Relaxed crystal structures

InZrSbO6 (P6322), relaxed in r2SCAN+rVV10:
{"group": "P6_322", "cell": {"a": 5.17, "c": 9.65}, "sites": [["In", "2c", "1/3", "2/3", 0.25], ["Zr", "2a", 0, 0, 0], ["Sb", "2d", "1/3", "2/3", 0.75], ["O", "12i", 0.0249, 0.3421, 0.866]]}

InZrSbO6 (P42nm), relaxed in r2SCAN+rVV10:
{"group": "P4_2nm", "cell": {"a": 4.807, "c": 9.65}, "sites": [["In", "2a", 0, 0, 0], ["Zr", "2a", 0, 0, 0.3307], ["Sb", "2a", 0, 0, 0.6668], ["O", "4c", 0.3139, 0.3139, 0.0075], ["O", "4c", 0.3068, 0.3068, 0.3209], ["O", "4c", 0.2917, 0.2917, 0.6721]]}

InZrSbO6 (P321), relaxed in r2SCAN+rVV10:
{"group": "P321", "cell": {"a": 8.908, "c": 4.82}, "sites": [["Sb", "1a", 0, 0, 0], ["Sb", "2d", "1/3", "2/3", 0.4969], ["Zr", "3e", 0.3702, 0, 0], ["In", "3f", 0.7068, 0, 0.5], ["O", "6g", 0.1264, 0.9115, 0.7808], ["O", "6g", 0.4258, 0.5477, 0.7312], ["O", "6g", 0.2352, 0.7808, 0.2683]]}

InZrSbO6 (Pnc2), relaxed in r2SCAN+rVV10:
{"group": "Pnc2", "cell": {"a": 5.243, "b": 4.822, "c": 17.286}, "sites": [["In", "2a", 0, 0, 0.0593], ["Zr", "2a", 0, 0, 0.3896], ["Sb", "2a", 0, 0, 0.7217], ["In", "2b", 0.5, 0, 0.2749], ["Zr", "2b", 0.5, 0, 0.6076], ["Sb", "2b", 0.5, 0, 0.9453], ["O", "4c", 0.1731, 0.2809, 0.1356], ["O", "4c", 0.311, 0.7201, 0.2018], ["O", "4c", 0.1889, 0.2712, 0.4612], ["O", "4c", 0.3412, 0.7234, 0.532], ["O", "4c", 0.1528, 0.2588, 0.796], ["O", "4c", 0.3341, 0.7411, 0.8734]]}

InZrSbO6 (P-31c), relaxed in r2SCAN+rVV10:
{"group": "P-31c", "cell": {"a": 5.279, "c": 9.07}, "sites": [["Zr", "2b", 0, 0, 0], ["In", "2c", "1/3", "2/3", 0.25], ["Sb", "2d", "2/3", "1/3", 0.25], ["O", "12i", 0.3476, 0.0253, 0.1288]]}

InZrSbO6 (P2), relaxed in r2SCAN+rVV10:
{"group": "P2", "cell": {"a": 5.163, "b": 8.996, "c": 4.787, "beta": 90.21}, "sites": [["Sb", "1a", 0, 0, 0], ["Sb", "1d", 0.5, 0.5238, 0.5], ["In", "1b", 0, 0.3142, 0.5], ["In", "1d", 0.5, 0.8728, 0.5], ["Zr", "1a", 0, 0.6511, 0], ["Zr", "1c", 0.5, 0.2097, 0], ["O", "2e", 0.3148, 0.0305, 0.2316], ["O", "2e", 0.8294, 0.1613, 0.2229], ["O", "2e", 0.8392, 0.8402, 0.2158], ["O", "2e", 0.8137, 0.5029, 0.2614], ["O", "2e", 0.3298, 0.6764, 0.2756], ["O", "2e", 0.3419, 0.3602, 0.2737]]}

InZrSbO6 (P21), relaxed in r2SCAN+rVV10:
{"group": "P2_1", "cell": {"a": 10.363, "b": 8.921, "c": 4.811, "beta": 90}, "sites": [["Sb", "2a", 0.8748, 0.0023, -0.0054], ["Sb", "2a", 0.3776, 0, 0.4997], ["In", "2a", 0.8952, 0.3129, 0.4961], ["In", "2a", 0.3496, 0.3589, 0.5033], ["Zr", "2a", 0.8499, 0.6428, -0.0023], ["Zr", "2a", 0.3951, 0.6898, 0.0027], ["O", "2a", 0.0353, -0.003, 0.2232], ["O", "2a", 0.7894, 0.16, 0.2191], ["O", "2a", 0.8021, 0.836, 0.2175], ["O", "2a", 0.7116, 0.0195, 0.7857], ["O", "2a", 0.9704, 0.1491, 0.7714], ["O", "2a", 0.9368, 0.8303, 0.7676], ["O", "2a", 0.5347, 1.0123, 0.2683], ["O", "2a", 0.2989, 0.1615, 0.2782], ["O", "2a", 0.2974, 0.8433, 0.2663], ["O", "2a", 0.2167, 0.9899, 0.7184], ["O", "2a", 0.4461, 0.165, 0.7408], ["O", "2a", 0.4638, 0.8481, 0.73]]}

InZrSbO6 (P21), relaxed in r2SCAN+rVV10:
{"group": "P2_1", "cell": {"a": 7.88, "b": 5.042, "c": 5.429, "beta": 97.93}, "sites": [["Sb", "2a", -0.0013, 0, 0.2503], ["Zr", "2a", 0.3605, 0.5229, 0.4836], ["In", "2a", 0.6513, 0.4792, 0.0147], ["O", "2a", 0.214, 0.8166, 0.2913], ["O", "2a", 0.7759, 0.1617, 0.2156], ["O", "2a", 0.0974, 0.201, 0.9837], ["O", "2a", 0.897, 0.799, 0.5189], ["O", "2a", 0.4601, 0.2392, 0.2797], ["O", "2a", 0.5307, 0.7346, 0.2418]]}

InZrSbO6 (P21), relaxed in r2SCAN+rVV10:
{"group": "P2_1", "cell": {"a": 31.417, "b": 4.983, "c": 5.546, "beta": 86.04}, "sites": [["In", "2a", 0.0419, 0.003, 0.9001], ["Sb", "2a", 0.042, 0.5036, 0.3999], ["Sb", "2a", 0.1259, 0.0035, 0.1998], ["In", "2a", 0.1257, 0.5017, 0.7012], ["In", "2a", 0.2096, 0, 0.5007], ["Sb", "2a", 0.2101, 0.5065, -0.0014], ["Sb", "2a", 0.2939, 0.007, 0.7973], ["In", "2a", 0.2925, 0.4857, 0.3104], ["Zr", "2a", 0.3818, 0.5138, 0.6032], ["Zr", "2a", 0.3797, 0.9554, 0.1036], ["Zr", "2a", 0.4553, 0.4464, 0.0971], ["Zr", "2a", 0.4561, 0.0159, 0.5981], ["O", "2a", 0.0709, 0.2119, 0.1975], ["O", "2a", 0.063, 0.3406, 0.6863], ["O", "2a", 0.013, 0.7953, 0.602], ["O", "2a", 0.0208, 0.6654, 0.1134], ["O", "2a", 0.1471, 0.1655, 0.4862], ["O", "2a", 0.1552, 0.2939, 0.9972], ["O", "2a", 0.1047, 0.8409, 0.9137], ["O", "2a", 0.0969, 0.7116, 0.4025], ["O", "2a", 0.2393, 0.2176, 0.7947], ["O", "2a", 0.231, 0.3314, 0.2807], ["O", "2a", 0.1807, 0.7926, 0.203], ["O", "2a", 0.1883, 0.6652, 0.7132], ["O", "2a", 0.3204, 0.1633, 0.0787], ["O", "2a", 0.3243, 0.2849, 0.5945], ["O", "2a", 0.2718, 0.8359, 0.5158], ["O", "2a", 0.2647, 0.716, 0.0068], ["O", "2a", 0.3472, 0.7975, 0.7927], ["O", "2a", 0.3526, 0.6598, 0.2919], ["O", "2a", 0.4104, 0.2384, 0.8269], ["O", "2a", 0.4101, 0.2201, 0.3286], ["O", "2a", 0.4251, 0.7348, 0.8851], ["O", "2a", 0.4293, 0.7213, 0.3897], ["O", "2a", 0.491, 0.1845, 0.8865], ["O", "2a", 0.491, 0.2725, 0.381]]}

InZrSbO6 (P21/c), relaxed in r2SCAN+rVV10:
{"group": "P2_1/c", "cell": {"a": 5.297, "b": 14.398, "c": 5.728, "beta": 90.08}, "sites": [["Zr", "4e", 0.2413, 0.0005, 0.1741], ["In", "4e", 0.2434, 0.3316, 0.1661], ["Sb", "4e", 0.2655, 0.668, 0.167], ["O", "4e", 0.051, 0.0974, 0.3749], ["O", "4e", 0.0777, 0.4276, 0.3873], ["O", "4e", 0.1046, 0.7512, 0.4034], ["O", "4e", 0.4297, 0.2397, 0.3824], ["O", "4e", 0.4188, 0.5794, 0.3932], ["O", "4e", 0.4106, 0.911, 0.4106]]}

InZrSbO6 (P21), relaxed in r2SCAN+rVV10:
{"group": "P2_1", "cell": {"a": 15.903, "b": 4.862, "c": 5.718, "beta": 84.35}, "sites": [["In", "2a", 0.0832, 0, 0.3887], ["Sb", "2a", 0.0835, 0.5037, 0.8888], ["Sb", "2a", 0.2498, 0.0023, 0.6647], ["In", "2a", 0.249, 0.4967, 0.1711], ["Zr", "2a", 0.4193, 0.4995, 0.4616], ["Zr", "2a", 0.4175, 0.9887, -0.0344], ["O", "2a", 0.1425, 0.2227, 0.6712], ["O", "2a", 0.1278, 0.323, 0.1549], ["O", "2a", 0.024, 0.7821, 0.1068], ["O", "2a", 0.0388, 0.675, 0.6197], ["O", "2a", 0.3012, 0.1889, 0.9243], ["O", "2a", 0.3085, 0.2659, 0.4389], ["O", "2a", 0.2037, 0.8183, 0.4026], ["O", "2a", 0.1906, 0.7266, 0.8893], ["O", "2a", 0.3546, 0.7803, 0.6752], ["O", "2a", 0.3681, 0.6892, 0.172], ["O", "2a", 0.4735, 0.2203, 0.6639], ["O", "2a", 0.4804, 0.2461, 0.1703]]}

InZrSbO6 (P21), relaxed in r2SCAN+rVV10:
{"group": "P2_1", "cell": {"a": 23.641, "b": 5.006, "c": 5.476, "beta": 85.15}, "sites": [["Sb", "2a", 0.0001, -0.0054, 0.2502], ["In", "2a", 0.1129, -0.0078, 0.539], ["In", "2a", 0.1126, 0.4973, 0.0377], ["Sb", "2a", 0.2254, 0, 0.8302], ["Sb", "2a", 0.2247, 0.4907, 0.3277], ["In", "2a", 0.3399, 0.5208, 0.6167], ["Zr", "2a", 0.3461, 0.9671, 0.1218], ["Zr", "2a", 0.4416, 0.4711, 0.106], ["Zr", "2a", 0.4398, 0.0422, 0.6031], ["O", "2a", 0.03, 0.1971, 0.5279], ["O", "2a", 0.0299, 0.292, 0.0275], ["O", "2a", 0.0753, 0.8342, 0.2305], ["O", "2a", 0.0751, 0.6553, 0.7299], ["O", "2a", 0.1505, 0.1613, 0.8444], ["O", "2a", 0.1501, 0.3278, 0.3426], ["O", "2a", 0.195, 0.789, 0.5547], ["O", "2a", 0.1947, 0.7003, 0.0524], ["O", "2a", 0.259, 0.1973, 0.1048], ["O", "2a", 0.257, 0.2941, 0.6027], ["O", "2a", 0.2997, 0.838, 0.8117], ["O", "2a", 0.2968, 0.6732, 0.3011], ["O", "2a", 0.3798, 0.2654, 0.8544], ["O", "2a", 0.3804, 0.2445, 0.3453], ["O", "2a", 0.4052, 0.7689, 0.8999], ["O", "2a", 0.4014, 0.7563, 0.3845], ["O", "2a", 0.4874, 0.2078, 0.888], ["O", "2a", 0.4879, 0.3049, 0.3917]]}

InZrSbO6 (P-1), relaxed in r2SCAN+rVV10:
{"group": "P-1", "cell": {"a": 7.885, "b": 5.049, "c": 5.407, "alpha": 89.78, "beta": 97.75, "gamma": 90.59}, "sites": [["Sb", "1a", 0, 0, 0], ["Sb", "1g", 0, 0.5, 0.5], ["Zr", "2i", 0.3641, 0.5293, 0.2341], ["In", "2i", 0.3466, 0.9811, 0.736], ["O", "2i", 0.2163, 0.8207, 0.0413], ["O", "2i", 0.2226, 0.664, 0.5352], ["O", "2i", 0.0955, 0.1982, 0.7287], ["O", "2i", 0.1034, 0.3016, 0.23], ["O", "2i", 0.465, 0.2602, 0.0104], ["O", "2i", 0.4626, 0.2535, 0.5165]]}

InZrSbO6 (P321), relaxed in r2SCAN+rVV10:
{"group": "P321", "cell": {"a": 9.017, "c": 4.641}, "sites": [["In", "1a", 0, 0, 0], ["In", "2d", "1/3", "2/3", 0.4995], ["Zr", "3e", 0.3585, 0, 0], ["Sb", "3f", 0.691, 0, 0.5], ["O", "6g", 0.1208, 0.889, 0.7553], ["O", "6g", 0.4294, 0.5284, 0.7362], ["O", "6g", 0.2136, 0.7836, 0.2651]]}
